Relaxed structures from a DFT study of a free-standing (100) film of 5 cation layers cut from non-polar orthorhombic (Pbcn) HfO2; indexed on a 4.9 × 5.7 × 5.2 Å cell, bare

They can include metastable forms, forms that only their symmetry keeps from distorting, and reference structures, such as a clean host or a free molecule. Many lattices were held, and may come from another functional. Learned potentials proposed many of the starting structures, and made any amorphous part.

A film (10 Hf and 20 O atoms), relaxed in r2SCAN+rVV10:
30
Lattice="5.2045 0 0 0 5.7082 0 0 0 25.9" pbc="T T F"
O 0.465 0.548 7.002
O 3.067 5.165 7.002
Hf 4.089 0.804 8.064
Hf 1.486 4.91 8.064
O 2.267 0.59 9.248
O 4.87 5.123 9.248
O 4.83 2.293 9.336
O 2.228 3.421 9.336
Hf 1.287 1.878 10.498
Hf 3.889 3.835 10.498
O 3.01 2.248 11.605
O 0.408 3.466 11.605
O 0.411 0.624 11.85
O 3.013 5.09 11.849
Hf 3.903 1.002 12.95
Hf 1.301 4.711 12.95
O 2.191 0.623 14.051
O 4.793 5.09 14.051
O 4.797 2.248 14.296
O 2.194 3.466 14.295
Hf 1.315 1.878 15.403
Hf 3.918 3.835 15.403
O 2.977 2.293 16.564
O 0.374 3.421 16.564
O 0.334 0.59 16.652
O 2.937 5.123 16.652
Hf 3.717 0.804 17.836
Hf 1.115 4.91 17.837
O 2.136 0.549 18.898
O 4.738 5.165 18.898
